Relaxed structures from a DFT study of the gas-phase abstraction SiH4 + O → SiH3 + OH

They can include metastable forms and fragments. Learned potentials proposed many of the starting structures.

The reactants' complex (4 H, 1 O and 1 Si atoms, triplet), relaxed in ωB97X-D3(BJ):
6
pbc="F F F"
Si -0.169 0.415 0.321
H -1.342 -0.163 -0.381
H 0.472 -0.622 1.169
H -0.622 1.537 1.183
H 0.809 0.928 -0.672
O 0.851 -2.094 -1.62
